Relaxed surfaces of YPt2Li3 (P-3m1)

Miller indices refer to the conventional cell with roughly a = 4.4 Å, c = 6.3 Å. A slab's termination, or an adsorbate's site, needn't be the most stable one. Unless it was free, the lattice is the bulk crystal's, which may come from another functional.

A (0001) slab (12 Li, 8 Pt and 4 Y atoms), relaxed in r2SCAN with the first 10 atoms held:
24
Lattice="4.218 0 0 0 7.3059 0 0 0 28.3923" pbc="T T F"
Pt 0 2.435 12.545
Pt 2.109 6.088 12.545
Li 2.109 1.218 13.213
Li 0 4.871 13.213
Li 0 0 14.196
Li 2.109 3.653 14.196
Li 0 2.435 15.179
Li 2.109 6.088 15.179
Pt 2.109 1.218 15.847
Pt 0 4.871 15.847
Li 0 7.281 7.886
Li 0 2.729 8.471
Li 2.109 5.739 8.653
Pt 2.109 1.096 9.144
Pt 0 4.954 9.703
Y 0 0.135 10.935
Y 2.109 3.475 10.903
Y 0 0.178 17.489
Y 2.109 3.518 17.457
Pt 2.109 6.005 18.689
Pt 0 2.557 19.248
Li 0 5.22 19.739
Li 2.109 0.924 19.922
Li 2.109 3.677 20.506

A (0001) slab (6 Li, 4 Pt and 2 Y atoms), relaxed in r2SCAN with the first 5 atoms held:
12
Lattice="4.218 0 0 -2.109 3.6529 0 0 0 27.4092" pbc="T T F"
Pt 0 2.435 12.545
Li 2.109 1.218 13.213
Li 0 0 14.196
Li 0 2.435 15.179
Pt 2.109 1.218 15.847
Li 0 0 7.722
Li 0 2.435 8.863
Pt 2.109 1.218 9.239
Y 0 0 10.933
Y 0 0 17.495
Pt 0 2.435 18.969
Li 2.109 1.218 19.91

A (01-12) slab (15 Li, 10 Pt and 5 Y atoms), relaxed in r2SCAN:
30
Lattice="4.218 0 0 0 9.8096 0 0 0 25.842" pbc="T T F"
Li 0 3.308 7.573
Pt 2.109 1.983 7.789
Li 0 6.652 7.824
Li 2.109 4.914 8.187
Y 0 0.152 8.31
Pt 2.109 7.91 8.553
Pt 0 4.766 9.802
Li 2.109 6.066 10.435
Li 0 7.564 10.38
Y 2.109 2.756 10.451
Li 2.109 9.152 10.674
Pt 0 0.732 11.019
Pt 2.109 7.367 12.568
Li 0 8.675 12.82
Li 2.109 0.536 12.921
Y 0 5.441 12.921
Li 0 2.207 13.022
Pt 2.109 3.516 13.274
Pt 0 0.341 14.823
Li 2.109 1.73 15.168
Li 2.109 4.816 15.407
Y 2.109 8.126 15.391
Li 0 3.319 15.462
Pt 0 6.116 16.04
Pt 2.109 2.973 17.289
Y 0 0.921 17.532
Li 2.109 5.968 17.655
Li 0 4.23 18.018
Pt 2.109 8.899 18.053
Li 0 7.574 18.269

A (01-13) slab (36 Li, 24 Pt and 12 Y atoms), relaxed in r2SCAN with the first 30 atoms held:
72
Lattice="8.4361 0 0 -2.109 12.7651 0 0 0 26.5397" pbc="T T F"
Pt 0 10.888 11.228
Pt 4.218 10.888 11.228
Li 0 7.951 11.397
Li 4.218 7.951 11.397
Pt 0 5.013 11.565
Pt 4.218 5.013 11.565
Li 2.109 6.401 11.616
Li 6.327 6.401 11.616
Y 2.109 3.136 12.333
Y 6.327 3.136 12.333
Pt 0 1.259 13.101
Pt 4.218 1.259 13.101
Li 0 12.636 13.05
Li 4.218 12.636 13.05
Li 2.109 11.087 13.27
Li 6.327 11.087 13.27
Pt 2.109 8.149 13.438
Pt 6.327 8.149 13.438
Li 0 9.537 13.489
Li 4.218 9.537 13.489
Y 0 6.272 14.206
Y 4.218 6.272 14.206
Li 0 3.007 14.924
Li 4.218 3.007 14.924
Pt 2.109 4.395 14.975
Pt 6.327 4.395 14.975
Li 2.109 1.458 15.143
Li 6.327 1.458 15.143
Pt 0 11.285 15.311
Pt 4.218 11.285 15.311
Li 0.003 1.615 7.801
Pt 6.327 11.647 7.87
Li 0.417 12.655 7.939
Li 3.804 12.654 7.937
Y -0.291 9.632 8.661
Y 4.509 9.625 8.658
Pt 2.111 10.844 9
Li 0.107 6.401 9.183
Li 4.121 6.399 9.212
Pt 2.112 7.975 9.414
Li 4.229 3.162 9.496
Pt 6.334 7.689 9.494
Pt 2.042 1.89 9.645
Pt 6.4 1.883 9.636
Li 6.375 4.77 9.612
Li 2.075 4.717 9.672
Li -0.003 3.139 9.999
Y 6.326 12.712 10.464
Y 4.223 0.259 10.611
Li 2.109 9.523 11.261
Li 6.327 9.503 11.284
Li 2.109 12.67 15.255
Li 6.327 12.651 15.279
Y 6.322 9.15 15.929
Y 2.11 9.461 16.075
Li 2.112 6.269 16.541
Li 4.17 4.638 16.927
Li 0.034 4.691 16.868
Pt 0.067 7.518 16.895
Pt 4.145 7.525 16.904
Pt 4.211 1.719 17.046
Li 6.316 6.246 17.044
Pt -0.003 1.433 17.126
Li 6.425 3.009 17.327
Li 2.002 3.007 17.356
Pt 6.325 11.329 17.54
Y 0.291 12.541 17.879
Y 3.927 12.548 17.881
Li -0.417 9.518 18.601
Li 4.632 9.519 18.603
Li 2.106 7.793 18.739
Pt 2.109 10.526 18.67
